Relaxed structures: P-3m1 La2O2S(01-11) on P-3m1 La2O2Se(01-11)

1 cell of La2O2S(01-11) on 1 of La2O2Se(01-11), with [2-1-10] along [2-1-10]; the film is strained by +2.7% and +0.8% in the plane and −0.9% along its normal. The learned potential PET-MAD placed the film on the substrate, for up to three pairs of terminations. DFT then relaxed up to 6 Å on each side of the interface, with the rest of the substrate held and the rest of the film rigid, and the same atoms of each slab alone.

The strained slab of P-3m1 La2O2S(01-11) alone (12 La, 12 O and 6 S atoms), relaxed in r2SCAN+rVV10:
30
Lattice="4.074 0 0 2.037 7.9754 0 0 0 30.24" pbc="T T F"
O 2.035 2.056 6.744
La 4.073 0.98 7.25
S 4.073 6.509 7.313
La 2.036 4.209 7.654
O 4.073 3.163 8.386
O 4.073 0.432 9.56
La 4.073 7.288 10.269
S 2.036 4.949 10.487
La 4.073 2.617 10.685
O 2.036 1.501 11.386
O 4.072 6.809 12.66
La 2.036 5.695 13.402
S 4.072 3.359 13.57
La 2.036 1.024 13.738
O 2.036 7.886 14.48
O 2.035 5.188 15.757
La 4.073 4.074 16.499
S 2.035 1.738 16.667
La 2.036 7.378 16.834
O 4.073 6.264 17.577
O 4.072 3.567 18.854
La 2.034 2.472 19.541
S 4.069 0.132 19.74
La 4.07 5.768 19.954
O 2.034 4.647 20.656
O 2.034 1.941 21.829
La 4.07 0.904 22.564
S 4.07 6.563 22.899
La 2.029 4.124 22.97
O 4.069 3.043 23.467
